Relaxed surfaces of MoTi4TeB2H (I4/mcm)

Miller indices refer to the conventional cell with roughly a = 6.2 Å, c = 11.9 Å. A slab's termination, or an adsorbate's site, needn't be the most stable one. Unless it was free, the lattice is the bulk crystal's, which may come from another functional.

A (001) slab (8 B, 4 H, 4 Mo, 4 Te and 16 Ti atoms), relaxed in r2SCAN:
36
Lattice="6.1812 0 0 0 6.1812 0 0 0 26.5429" pbc="T T F"
Te 6.008 6.153 7.237
H 2.54 0.708 7.841
Ti 1.2 1.936 8.81
Ti 2.007 5.166 8.827
Ti 4.074 1.142 8.857
Ti 5.002 4.168 8.878
B 5.515 2.399 10.247
B 0.675 3.756 10.223
Mo 3.074 3.105 10.3
B 3.753 5.517 10.286
Mo 6.168 6.176 10.253
B 2.397 0.685 10.366
Ti 4.131 1.033 11.812
Ti 1.02 2.058 11.794
Ti 5.155 4.124 11.782
Ti 2.035 5.141 11.802
H 0.001 3.096 13.253
Te 3.092 3.092 13.251
H 3.088 6.172 13.26
Te 6.177 6.176 13.262
Ti 2.069 1.029 14.719
Ti 5.139 2.053 14.701
Ti 1.053 4.127 14.711
Ti 4.114 5.144 14.73
B 0.692 2.402 16.147
B 5.516 3.751 16.227
Mo 0.015 6.163 16.213
B 3.754 0.688 16.266
Mo 3.101 3.092 16.26
B 2.413 5.511 16.29
Ti 4.267 5.1 17.635
Ti 1.889 1.151 17.703
Ti 5.195 1.944 17.656
Ti 1.081 4.102 17.686
H 0.548 2.378 18.672
Te 3.262 3.114 19.276

A (211) slab (16 B, 8 H, 8 Mo, 8 Te and 32 Ti atoms), relaxed in r2SCAN with the first 28 atoms held:
72
Lattice="7.3598 0 0 -0.4271 11.4192 0 0 0 25.1621" pbc="T T F"
Ti 0.517 5.377 10.597
H 5.848 5.661 10.715
Te 1.955 11.371 10.715
Ti 2.25 2.652 11.04
Ti 4.419 10.261 11.049
Ti 2.949 7.036 11.284
Mo 4.764 1.576 11.388
Ti 6.153 7.535 11.491
Ti 7.278 0.5 11.736
Ti 4.682 4.31 11.727
Te 7.146 3.2 12.061
H 3.253 8.91 12.061
Ti 1.225 9.194 12.178
B 0.871 6.906 12.305
B 6.224 9.797 12.428
Mo 2.169 4.825 12.734
B 5.046 11.272 13.039
B 3.466 2.744 13.163
Ti 3.113 0.456 13.289
H 1.084 0.739 13.407
Te 4.551 6.449 13.407
Ti 7.015 5.339 13.741
Ti 4.419 9.149 13.731
Ti 5.544 2.114 13.976
Mo 6.933 8.073 14.08
Ti 1.388 2.614 14.183
Ti 2.087 6.997 14.428
Ti 6.851 10.808 14.418
Mo 4.709 3.195 7.612
Te -0.098 5.015 7.709
B 0.12 9.798 7.837
Ti 5.347 10.413 7.916
H 3.302 10.728 7.931
B 6.046 1.145 8.043
Ti 2.308 3.664 8.417
Ti 0.734 0.504 8.521
Ti -0.226 7.708 8.455
Ti 3.973 1.103 8.806
Mo 2.184 6.428 8.782
Ti 1.99 9.322 8.924
Ti 4.74 5.343 9.125
Te 4.464 8.07 9.116
H 1.051 2.375 9.273
Ti 6.404 2.773 9.459
B 6.048 0.42 9.692
B 4.081 3.267 9.779
Mo 6.916 9.762 10.107
B 2.866 4.772 10.363
B 0.894 7.69 10.466
H 5.837 3.982 14.783
Te 1.949 9.696 14.782
Ti 3.799 4.27 14.941
B 3.447 1.956 15.002
B 1.458 4.884 15.092
Mo 4.346 11.322 15.358
B 0.299 6.341 15.663
B 5.628 9.255 15.743
Ti 5.31 6.902 16.05
Te 7.219 1.587 16.342
H 3.327 7.237 16.271
Ti 6.979 4.321 16.361
Ti 2.347 0.345 16.546
Ti 0.284 8.54 16.64
Mo 2.143 3.247 16.671
Ti 3.595 9.146 16.915
Ti 4.555 1.929 17.031
Ti 2.048 5.914 17.022
B 5.615 8.571 17.37
Ti 5.918 10.665 17.54
H 0.577 10.282 17.576
B 3.776 11.262 17.631
Te 4.467 4.65 17.763

A (312) slab (24 B, 12 H, 12 Mo, 12 Te and 48 Ti atoms), relaxed in r2SCAN:
108
Lattice="7.3598 0 0 -3.0227 16.5611 0 0 0 25.8368" pbc="T T F"
Te -0.067 4.591 7.048
Ti 2.419 3.303 7.607
Ti 4.249 0.743 7.666
B 0.11 9.368 7.956
Ti 5.335 9.984 8.137
Ti -0.198 7.205 8.197
H 3.291 10.286 8.219
H 1.182 1.997 8.308
Mo 2.235 5.852 8.358
Mo 4.17 14.212 8.434
B 3.054 16.342 8.383
Ti 6.407 2.086 8.472
Ti 4.805 4.723 8.509
B -1.755 12.078 8.615
B 4.101 2.644 8.926
Te 4.496 7.445 8.893
Ti 1.993 8.707 8.939
Te -0.643 15.734 8.918
Ti 0.29 11.36 8.991
Ti 1.886 14.545 9.347
Ti 3.547 11.918 9.377
B 2.937 3.983 9.679
Ti 0.574 4.58 9.896
Ti 2.276 1.786 9.968
H 0.655 13.085 10.011
H 5.903 4.833 10.121
B -1.747 11.08 10.135
Mo 4.776 0.687 10.167
B 0.908 6.87 10.211
Mo -0.441 8.962 10.189
Ti -1.377 13.393 10.31
Ti 4.307 16.09 10.329
B 3.643 13.915 10.671
Ti 2.995 6.091 10.87
Ti 4.728 3.337 10.981
Te 1.948 10.456 11.033
Te -0.18 2.175 11.056
Ti 6.154 6.568 11.156
Ti 4.421 9.27 11.192
B 2.445 15.27 11.489
Ti 1.813 13.071 11.829
Ti 0.078 15.822 11.767
B 0.895 5.789 11.871
H 3.266 7.798 11.948
Mo 2.185 3.664 12.003
Mo 4.321 11.948 12.029
H -1.914 16.079 11.984
B 3.474 1.545 12.106
Ti 1.238 8.074 12.16
Ti -0.502 10.816 12.179
B -1.131 8.622 12.508
Ti 5.548 0.793 12.767
Ti 4.252 14.583 12.791
Te 4.557 5.179 12.925
Te -0.647 13.422 12.912
Ti -0.342 4.018 13.046
Ti 1.385 1.246 13.069
B 5.041 9.978 13.329
B 3.458 0.494 13.731
Ti 4.412 7.785 13.658
Ti 2.672 10.526 13.677
Mo -0.411 6.652 13.808
Mo 1.725 14.936 13.834
H 5.824 2.522 13.853
H 0.643 10.802 13.888
Ti 2.097 5.53 14.008
B 3.015 12.812 13.966
Ti 3.832 2.778 14.069
B 1.465 3.33 14.348
Ti -0.511 9.33 14.645
Ti 5.116 12.033 14.681
Te 1.962 8.144 14.804
Te 4.09 16.425 14.781
Ti -0.818 15.263 14.856
Ti 0.915 12.51 14.967
B 0.267 4.685 15.165
Ti -0.397 2.51 15.508
Ti 5.287 5.207 15.527
Mo 4.351 9.638 15.648
B 3.002 11.73 15.626
Mo 2.157 1.352 15.67
B 5.657 7.52 15.702
H -1.993 13.767 15.716
H 3.255 5.515 15.825
Ti 4.657 0.253 15.868
Ti 3.336 14.02 15.941
B 0.973 14.618 16.158
Ti 2.024 4.055 16.49
Ti 0.362 6.682 16.46
Ti 3.62 7.24 16.846
Te 4.553 2.867 16.918
Ti 1.917 9.893 16.897
Te -0.586 11.156 16.944
B -0.191 15.957 16.911
B 5.665 6.522 17.222
Ti -0.895 13.877 17.328
Mo -0.26 4.388 17.403
Ti -2.497 16.514 17.365
H 5.751 0.042 17.529
B 0.856 2.258 17.454
Mo 1.675 12.748 17.479
H 0.619 8.314 17.618
Ti 4.108 11.395 17.64
Ti -1.425 8.617 17.699
B 3.8 9.232 17.881
Ti 2.684 1.296 18.17
Ti 1.491 15.297 18.23
Te 3.977 14.009 18.789

A (312) slab (24 B, 12 H, 12 Mo, 12 Te and 48 Ti atoms), relaxed in r2SCAN with the first 42 atoms held:
108
Lattice="7.3598 0 0 -3.0227 16.5611 0 0 0 25.9796" pbc="T T F"
Ti 4.682 7.937 11.056
Ti 2.949 10.698 11.062
Te -0.214 6.787 11.205
Te 1.955 15.068 11.205
Ti -1.207 11.157 11.348
Ti 4.419 13.918 11.355
B 5.473 3.325 11.626
Ti 4.846 1.118 11.964
Ti 3.113 3.879 11.971
B 0.871 10.404 12.048
Mo 0 0 12.133
H 1.084 4.14 12.133
Mo 2.169 8.281 12.133
H 3.253 12.421 12.133
B 3.466 6.157 12.218
Ti 1.225 12.682 12.295
Ti -0.509 15.443 12.302
B -1.136 13.236 12.64
Ti -0.082 2.643 12.912
Ti 5.544 5.404 12.918
Te 2.382 1.493 13.061
Te 4.551 9.774 13.061
Ti 1.388 5.863 13.204
Ti -0.345 8.624 13.211
B -2.314 14.592 13.483
Ti 4.419 12.386 13.82
Ti 2.685 15.147 13.827
B 3.466 5.11 13.904
Mo 4.764 2.987 13.989
H 5.848 7.127 13.989
Mo -0.427 11.267 13.989
H 0.657 15.408 13.989
B 6.062 0.864 14.074
Ti 3.82 7.388 14.151
Ti 2.087 10.149 14.158
B 1.46 7.942 14.496
Ti 0.78 0.11 14.775
Ti -0.509 13.91 14.768
Te -0.214 4.48 14.917
Te 1.955 12.761 14.917
Ti 3.984 0.57 15.06
Ti 2.25 3.331 15.067
Te -0.128 9.233 7.203
Ti 0.655 4.922 7.546
Ti 2.273 7.785 7.723
Ti 4.092 5.429 7.768
B 0.108 13.971 8.104
Ti -2.026 14.587 8.281
Ti -0.234 11.815 8.37
H 3.29 14.903 8.382
Mo -0.087 2.27 8.532
B 6.091 4.429 8.479
H 0.999 6.521 8.464
Mo 2.174 10.471 8.505
Ti -0.964 6.759 8.616
Ti 4.705 9.35 8.625
B 1.271 0.134 8.748
B 4.016 7.253 9.049
Te 2.435 3.7 9.119
Te 4.462 12.059 9.076
Ti 1.976 13.319 9.104
Ti 0.301 15.966 9.134
Ti 4.945 2.616 9.474
Ti 3.558 16.544 9.517
B 2.86 8.572 9.796
Ti 0.528 9.191 10.047
H 3.714 1.134 10.146
Ti 2.237 6.352 10.132
H -1.516 9.45 10.236
Mo 4.767 5.288 10.289
Mo -0.45 13.574 10.338
B -1.74 15.687 10.261
B 0.887 11.476 10.365
Ti 1.671 1.424 10.466
Ti -0.008 4.16 10.465
B 6.684 1.986 10.806
B 0.261 9.302 15.322
Ti -0.434 7.131 15.622
Ti 5.281 9.825 15.669
Mo 4.363 14.26 15.785
B 3.023 16.346 15.763
H 1.055 1.816 15.86
Mo 2.195 5.997 15.906
H 3.272 10.154 15.941
B -1.707 12.14 15.855
Ti 4.708 4.85 16.006
Ti 6.402 2.077 16.075
B 4.053 2.643 16.298
Ti 2.036 8.706 16.611
Ti 0.354 11.319 16.616
Te 4.478 7.423 17.029
Ti 3.616 11.867 16.978
Ti 1.935 14.498 17.025
Te -0.561 15.77 17.031
B 2.905 3.968 17.087
B -1.7 11.144 17.367
Ti 2.192 1.926 17.461
Ti 0.568 4.656 17.512
B 0.858 6.954 17.457
Mo -0.3 8.883 17.529
Mo 4.749 0.787 17.617
H 5.822 4.682 17.671
H 0.615 12.93 17.775
Ti -1.419 13.24 17.834
Ti 4.136 16.004 17.772
B 3.8 13.848 18.018
Ti 4.591 3.345 18.345
Te -0.297 2.06 18.916

A (215) slab (24 B, 12 H, 12 Mo, 12 Te and 48 Ti atoms), relaxed in r2SCAN with the first 40 atoms held:
108
Lattice="11.4272 0 0 -3.0684 11.0075 0 0 0 25.1394" pbc="T T F"
Mo 8.084 9.481 10.595
Ti 8.978 0.131 10.947
Te 6.274 0.442 11.045
H -0.973 5.946 11.045
B 3.145 4.16 11.207
Ti 0.888 5.108 11.249
Ti 3.682 8.776 11.243
B 5.196 7.02 11.29
Ti 4.132 2.075 11.444
Mo 1.397 2.41 11.494
Ti 10.088 2.746 11.545
Ti 7.47 7.053 11.746
B 5.956 8.808 11.698
Ti -1.163 10.72 11.739
B 11.075 0.661 11.781
Te 7.946 4.379 11.944
H 0.698 9.883 11.944
Ti 5.243 4.69 12.041
Mo 3.068 6.347 12.394
Ti 0.894 8.005 12.746
H 5.439 2.812 12.843
Te -1.809 8.316 12.843
B 9.557 1.026 13.006
Ti 7.3 1.975 13.048
Ti -1.333 5.642 13.041
B 0.181 3.887 13.089
Ti 7.476 9.949 13.242
Mo 4.74 10.284 13.293
Ti 2.005 10.62 13.343
Ti 2.454 3.919 13.544
B 0.94 5.674 13.497
Ti 5.249 7.586 13.538
B 2.992 8.535 13.58
Te 2.931 1.245 13.742
H 7.11 6.749 13.742
Ti 0.227 1.557 13.84
Mo 9.48 3.214 14.192
Ti 7.306 4.871 14.544
Te 4.603 5.182 14.642
H -2.645 10.686 14.642
Te 4.918 6.852 7.126
Ti 7.626 6.164 7.504
H 0.786 0.183 7.598
Ti 2.693 0.225 7.724
B 1.725 10.397 7.842
B 6.771 2.412 7.89
Ti 5.125 4.032 7.864
Ti 2.703 8.472 7.956
Mo -0.019 8.757 7.955
Te 6.438 10.684 8.049
Ti -2.58 9.252 8.067
B 7.433 3.994 8.175
H 3.195 4.688 8.164
Ti 0.172 6.242 8.172
B -1.886 7.062 8.273
Ti 6.821 0.119 8.438
Ti 8.923 2.314 8.375
Mo 4.697 1.599 8.786
Te -0.099 3.545 8.992
Ti 2.666 3.14 9.159
H 4.065 9.137 9.192
B 8.13 7.351 9.391
Ti 5.898 8.272 9.403
Ti 0.323 0.823 9.478
Ti 9.115 5.185 9.535
B -1.144 10.124 9.585
Mo 6.374 5.562 9.681
Ti 3.72 5.876 9.705
B 2.61 0.887 9.907
Ti 6.869 2.849 10.082
B 4.655 3.78 10.07
Te 1.56 7.476 10.142
Ti 1.07 10.165 10.079
H 8.742 2.01 10.228
Ti -1.165 7.798 10.283
Ti 5.074 2.505 14.716
B 1.474 8.912 14.721
Ti -0.759 9.833 14.741
B 6.6 0.784 14.881
Mo -0.242 7.148 15.048
Ti 2.408 6.799 15.101
B 7.277 2.559 15.212
Ti 8.422 7.481 15.188
Ti 8.889 0.87 15.316
Ti 0.278 4.441 15.396
B 9.44 5.328 15.383
H 2.098 3.537 15.585
Ti 3.471 9.539 15.629
Te 6.234 9.168 15.799
Mo 4.511 0.054 16.013
Ti 2.4 1.542 16.365
Ti -2.814 10.387 16.485
B 8.04 5.677 16.585
Ti 5.946 6.503 16.61
H 2.936 7.992 16.614
Ti 8.715 3.446 16.733
B -1.391 8.653 16.693
Te -0.289 2.036 16.751
Mo 6.165 3.908 16.845
Ti 3.464 4.167 16.836
Ti 0.981 8.578 16.911
B -0.652 10.248 16.92
B 4.438 2.244 16.958
Ti 6.526 1.418 17.068
H 8.434 1.495 17.19
Ti -1.281 6.374 17.27
Mo 8.121 7.66 17.671
Te 1.423 5.743 17.778

A (100) slab (16 B, 8 H, 8 Mo, 8 Te and 32 Ti atoms), relaxed in r2SCAN:
72
Lattice="6.1812 0 0 0 11.8429 0 0 0 26.0246" pbc="T T F"
Ti 0.955 1.368 7.471
Ti 5.227 4.553 7.471
Ti 5.227 7.29 7.471
Ti 0.955 10.475 7.471
B 5.561 0 7.922
B 0.62 5.921 7.922
Te 3.091 2.961 8.055
Te 3.091 8.882 8.055
H 0 2.961 8.224
H 0 8.882 8.224
Mo 3.071 0 8.398
Mo 3.11 5.921 8.398
B 0.718 0 9.219
B 5.463 5.921 9.219
Ti 5.141 1.545 9.426
Ti 1.04 4.376 9.426
Ti 1.04 7.467 9.426
Ti 5.141 10.298 9.426
Ti 2.094 1.533 10.39
Ti 4.088 4.389 10.39
Ti 4.088 7.454 10.39
Ti 2.094 10.31 10.39
B 3.795 0 10.772
B 2.387 5.921 10.772
H 3.091 2.961 11.422
H 3.091 8.882 11.422
Mo 0.006 0 11.497
Te 0 2.961 11.477
Mo 6.175 5.921 11.497
Te 0 8.882 11.477
B 2.384 0 12.148
B 3.797 5.921 12.148
Ti 4.113 1.515 12.488
Ti 2.068 4.406 12.488
Ti 2.068 7.436 12.488
Ti 4.113 10.328 12.488
Ti 1.023 1.515 13.536
Ti 5.159 4.406 13.536
Ti 5.159 7.436 13.536
Ti 1.023 10.328 13.536
B 5.475 0 13.877
B 0.707 5.921 13.877
Mo 3.097 0 14.527
Te 3.091 2.961 14.547
Mo 3.085 5.921 14.527
Te 3.091 8.882 14.547
H 0 2.961 14.603
H 0 8.882 14.603
B 0.704 0 15.253
B 5.477 5.921 15.253
Ti 5.184 1.533 15.635
Ti 0.997 4.389 15.635
Ti 0.997 7.454 15.635
Ti 5.184 10.31 15.635
Ti 2.05 1.545 16.599
Ti 4.131 4.376 16.599
Ti 4.131 7.467 16.599
Ti 2.05 10.298 16.599
B 3.809 0 16.805
B 2.372 5.921 16.805
Mo 6.162 0 17.626
Mo 0.019 5.921 17.626
H 3.091 2.961 17.8
H 3.091 8.882 17.8
Te 0 2.961 17.97
Te 0 8.882 17.97
B 2.47 0 18.103
B 3.711 5.921 18.103
Ti 4.045 1.368 18.553
Ti 2.136 4.553 18.553
Ti 2.136 7.29 18.553
Ti 4.045 10.475 18.553

A (112) slab (12 B, 6 H, 6 Mo, 6 Te and 24 Ti atoms), relaxed in r2SCAN with the first 21 atoms held:
54
Lattice="7.3598 0 0 0 8.7415 0 0 0 24.6959" pbc="T T F"
Ti 6.416 6.556 10.313
Ti 2.25 5.104 10.867
Ti 2.25 8.008 10.867
B 4.056 6.556 10.966
Ti 5.544 2.185 11.494
Te 7.146 0 11.764
B 3.466 1.193 11.764
B 3.466 3.178 11.764
Te 7.146 4.371 11.764
Ti 1.388 2.185 12.034
B 2.877 6.556 12.562
Ti 4.682 5.104 12.661
Ti 4.682 8.008 12.661
Ti 0.517 6.556 13.215
Mo 2.169 0 13.522
H 5.848 2.185 13.522
Mo 2.169 4.371 13.522
H 5.848 6.556 13.522
Ti 3.82 2.185 13.829
Ti 7.015 0.734 14.383
Ti 7.015 3.637 14.383
Ti 5.073 0.624 7.494
Ti 5.073 3.747 7.494
B 6.5 2.185 7.709
Te 2.386 0.022 7.95
Te 2.386 4.348 7.95
Ti 0.747 6.556 8.181
B 6.029 5.646 8.318
B 6.029 7.467 8.318
Ti 3.964 6.556 8.685
Ti 7.264 0.672 9.107
B 5.41 2.185 9.134
Ti 7.264 3.699 9.107
Ti 3.078 2.185 9.67
H 1.078 2.185 9.922
Mo 4.735 4.375 10.004
H 1.081 6.556 10.037
Mo 4.735 8.738 10.004
B 1.469 2.185 14.498
Ti 2.872 6.556 14.994
B 0.826 5.514 15.226
B 0.826 7.598 15.226
Te 4.532 4.425 15.415
Ti 6.182 6.556 15.433
Te 4.532 8.687 15.415
B 0.304 2.185 16.021
Ti 2.01 0.696 16.23
Ti 2.01 3.674 16.23
Ti 5.356 2.185 16.589
Mo 7.066 4.398 16.909
H 2.896 6.556 16.853
Mo 7.066 8.714 16.909
H 3.156 2.185 17.136
Ti 1.082 6.556 17.24

A (111) slab (24 B, 12 H, 12 Mo, 12 Te and 48 Ti atoms), relaxed in r2SCAN with the first 43 atoms held:
108
Lattice="8.7415 0 0 -4.3707 12.6236 0 0 0 27.1877" pbc="T T F"
B 2.185 11.523 11.356
H 2.185 2.021 11.45
H 6.556 2.021 11.45
B 2.185 5.142 11.545
Te 0 8.333 11.45
Te 4.371 8.333 11.45
Ti -2.185 6.719 11.637
Ti 0.734 3.381 11.952
Ti 3.637 3.381 11.952
Ti 2.185 0.159 12.31
B -1.193 4.799 12.475
B 5.564 4.799 12.475
Mo 0 11.11 12.475
Mo 4.371 11.11 12.475
Ti 2.185 9.439 12.641
Ti 0.734 6.216 12.999
Ti 3.637 6.216 12.999
Ti 6.556 2.878 13.314
B 2.185 4.455 13.406
Te 0 1.264 13.501
Te 4.371 1.264 13.501
H -2.185 7.576 13.501
H 2.185 7.576 13.501
B -2.185 10.697 13.595
Ti 2.185 12.274 13.687
Ti -0.734 8.936 14.002
Ti 5.104 8.936 14.002
Ti 6.556 5.714 14.361
Mo 0 4.042 14.526
Mo 4.371 4.042 14.526
B 1.193 10.354 14.526
B 3.178 10.354 14.526
Ti 2.185 2.37 14.691
Ti -3.637 11.771 15.049
Ti -0.734 11.771 15.049
Ti 2.185 8.433 15.364
B -2.185 10.01 15.457
H 2.185 0.508 15.551
H 6.556 0.508 15.551
B 6.556 3.629 15.645
Te 0 6.819 15.551
Te 4.371 6.819 15.551
Ti 2.185 5.206 15.737
H 6.556 4.191 6.917
B -2.185 6.681 7.802
Ti -0.745 5.101 7.856
Ti 5.116 5.101 7.856
Ti 6.556 1.409 8.423
B 1.266 6.331 8.447
B 3.105 6.331 8.447
Mo -4.274 12.448 8.507
Mo -0.097 12.448 8.507
Ti -2.185 10.933 8.652
Ti -0.64 7.7 8.854
Ti 5.011 7.7 8.854
Te 0.055 2.766 9.137
Te 4.316 2.766 9.137
H -2.185 9.029 9.271
Ti 2.185 4.495 9.361
B 6.556 5.962 9.413
H 2.185 9.263 9.378
B 2.185 12.155 9.614
Ti 2.185 1.129 9.671
Ti 0.673 10.48 9.893
Ti 3.698 10.481 9.893
Ti 2.185 7.393 10.148
Mo 0.001 5.546 10.438
Mo 4.37 5.546 10.438
B -3.21 11.878 10.477
B -1.161 11.878 10.477
Ti 6.556 3.83 10.566
Ti 5.085 0.675 10.919
Ti 8.027 0.675 10.919
Ti -2.185 9.936 11.238
Ti 5.082 1.846 16.082
Ti 8.03 1.846 16.082
Ti 2.185 11.299 16.435
B 1.186 3.314 16.547
B 3.185 3.314 16.547
Ti -2.185 7.873 16.65
Mo -0.007 9.594 16.563
Mo 4.378 9.594 16.563
Ti -0.71 4.702 17.151
Ti 5.08 4.702 17.151
Ti 2.185 1.424 17.314
B 6.556 2.966 17.411
H 6.556 6.044 17.539
B 2.185 9.182 17.576
Ti -2.185 10.647 17.633
H 2.185 6.131 17.668
Te -0.062 12.391 17.877
Te 4.433 12.391 17.877
Ti 0.659 7.397 18.149
Ti 3.711 7.397 18.149
Ti 2.185 4.292 18.361
B -1.281 8.759 18.53
B 5.651 8.759 18.53
Mo 0.012 2.601 18.56
Mo 4.359 2.601 18.56
Ti 6.556 1.096 18.726
Ti 0.777 10.056 19.129
Ti 3.594 10.056 19.129
Ti -2.185 6.819 19.239
B 2.185 8.482 19.205
Ti 6.556 3.633 19.547
Te 0.054 5.217 19.95
Te 4.317 5.216 19.95
H 2.185 11.089 19.98

A (102) slab (20 B, 10 H, 10 Mo, 10 Te and 40 Ti atoms), relaxed in r2SCAN:
90
Lattice="6.1812 0 0 0 17.1196 0 0 0 24.2227" pbc="T T F"
B 5.441 2.526 7.531
Ti 4.265 4.34 7.48
Te 6.088 6.414 7.456
B 0.74 11.086 7.531
Ti 1.916 12.9 7.48
Te 0.093 14.974 7.456
Ti 4.904 0.331 7.686
H 2.612 7.338 7.731
Ti 1.277 8.891 7.686
H 3.569 15.898 7.731
Mo 3.041 2.132 7.879
Mo 3.14 10.692 7.879
Ti 4.122 8.377 8.222
Ti 2.059 16.937 8.222
B 0.578 1.691 8.337
Ti 0.852 3.917 8.3
B 5.603 10.25 8.337
Ti 5.33 12.477 8.3
B 3.726 0.555 9.613
Ti 2.018 6.837 9.581
B 2.455 9.115 9.613
Ti 4.163 15.397 9.581
Ti 5.08 2.542 9.739
Ti 1.101 11.102 9.739
Te 3.031 4.33 9.897
Te 3.15 12.89 9.897
H 6.147 4.295 10.005
Mo 0.039 8.549 9.994
H 0.034 12.855 10.005
Mo 6.143 17.109 9.994
Ti 5.169 6.044 10.237
Ti 1.012 14.604 10.237
Ti 2.018 1.823 10.402
Ti 4.164 10.383 10.402
B 3.807 8.062 10.47
B 2.374 16.622 10.47
B 0.698 6.827 11.647
B 5.483 15.387 11.647
Ti 1.002 4.549 11.719
Ti 5.179 13.109 11.719
Ti 4.084 0.291 11.846
Ti 2.097 8.85 11.846
H 3.046 2.048 12.111
Te 6.149 2.048 12.111
Mo 3.091 6.328 12.111
Te 0.032 10.608 12.111
H 3.135 10.608 12.111
Mo 3.091 14.888 12.111
Ti 4.084 3.806 12.377
Ti 2.097 12.365 12.377
Ti 5.179 8.107 12.504
Ti 1.002 16.667 12.504
B 5.483 5.829 12.575
B 0.698 14.389 12.575
Ti 2.018 2.273 13.821
B 2.374 4.594 13.753
Ti 4.164 10.833 13.821
B 3.807 13.154 13.753
Ti 1.012 6.612 13.986
Ti 5.169 15.172 13.986
Mo 6.143 4.107 14.229
H 0.034 8.361 14.218
Mo 0.039 12.667 14.229
H 6.147 16.921 14.218
Te 3.15 8.326 14.326
Te 3.031 16.885 14.326
Ti 5.08 1.554 14.484
Ti 1.101 10.114 14.484
B 3.726 3.541 14.61
Ti 4.163 5.819 14.642
B 2.455 12.101 14.61
Ti 2.018 14.379 14.642
Ti 0.852 0.18 15.923
B 0.578 2.406 15.886
Ti 5.33 8.739 15.923
B 5.603 10.965 15.886
Ti 2.059 4.279 16.001
Ti 4.122 12.839 16.001
Mo 3.041 1.965 16.344
Mo 3.14 10.524 16.344
Ti 4.904 3.765 16.537
H 3.569 5.318 16.492
Ti 1.277 12.325 16.537
H 2.612 13.878 16.492
B 5.441 1.57 16.692
Ti 1.916 8.316 16.743
B 0.74 10.13 16.692
Ti 4.265 16.876 16.743
Te 0.093 6.242 16.766
Te 6.088 14.802 16.766

A (213) slab (20 B, 10 H, 10 Mo, 10 Te and 40 Ti atoms), relaxed in r2SCAN with the first 35 atoms held:
90
Lattice="7.3598 0 0 2.5956 13.5756 0 0 0 26.2431" pbc="T T F"
Ti 7.278 8.464 11.348
H 1.084 5.421 11.423
Te 2.382 12.209 11.423
B 5.473 9.892 11.628
Ti 5.544 0.814 11.728
Ti 6.416 5.342 11.72
B 6.062 13.362 11.732
Ti 2.25 3.796 11.879
Mo 4.764 7.532 11.989
Ti 7.278 11.268 12.1
B 3.466 1.703 12.246
Ti 1.388 0.674 12.251
Ti 3.113 9.723 12.259
B 4.056 5.173 12.35
Te 7.146 2.855 12.555
Ti 2.25 6.601 12.631
H 8.444 9.643 12.555
Mo 4.764 11.754 13.122
Ti 4.682 3.331 13.612
H 5.848 0.289 13.688
Te 7.146 7.077 13.688
B 2.877 4.759 13.893
Ti 3.82 0.209 13.984
B 3.466 8.229 13.997
Ti 5.544 9.258 13.992
Ti 9.61 12.239 14.143
Mo 2.169 2.4 14.254
Ti 4.682 6.136 14.364
Ti 7.877 4.59 14.523
Ti 8.748 9.117 14.515
B 3.466 10.146 14.511
B 1.46 0.04 14.615
H 5.848 4.511 14.82
Te 7.146 11.298 14.82
Ti 7.015 1.468 14.895
Ti 5.044 0.367 7.427
Te 5.025 13.118 7.811
Ti 5.942 6.556 7.87
Ti 6.698 10.802 7.887
B 8.527 12.056 7.873
B 6.487 1.808 8.077
Ti 5.09 3.408 8.248
H 4.298 7.223 8.411
Mo 7.363 8.357 8.732
Te 2.43 3.817 8.869
Ti 7.261 0.013 9.043
H 3.878 10.45 9.109
B 5.405 1.444 9.444
Ti 8.988 10.542 9.411
B 6.074 5.011 9.538
Ti 4.949 8.818 9.528
Ti 8.139 5.897 9.571
Ti 7.287 2.876 9.815
Mo 7.286 12.67 9.763
Ti 3.093 1.294 9.969
Ti 4.041 5.843 10.023
B 6.128 6.817 10.079
B 6.662 10.299 10.119
H 1.092 1.229 10.203
Te 2.389 7.998 10.188
Ti 4.833 11.695 10.337
Mo 4.748 3.339 10.848
Mo 2.209 6.611 15.375
Ti 4.688 11.798 15.907
H 5.875 8.745 16.029
Te 4.486 1.946 16.137
B 2.85 13.198 16.111
B 0.86 3.101 16.229
Ti 2.896 4.167 16.226
Ti 3.861 8.67 16.261
Ti 7.041 7.093 16.38
Mo 2.243 10.826 16.49
Ti 1.966 1.04 16.669
Ti 6.168 4 16.658
B 8.158 5.018 16.679
B 8.912 8.441 16.849
Ti 7.906 12.973 16.821
H 5.62 13.023 17.148
Te 4.596 6.18 17.254
Ti 7.077 9.906 17.258
Mo 6.929 1.524 17.536
Ti 1.995 6.361 18.056
H 2.703 4.391 18.182
B 7.856 8.01 18.238
Ti 2.887 12.724 18.339
Ti 1.049 3.536 18.43
B 8.392 11.478 18.38
Te 4.517 10.372 18.46
Mo 7.096 5.717 18.567
Ti 1.88 9.575 18.845
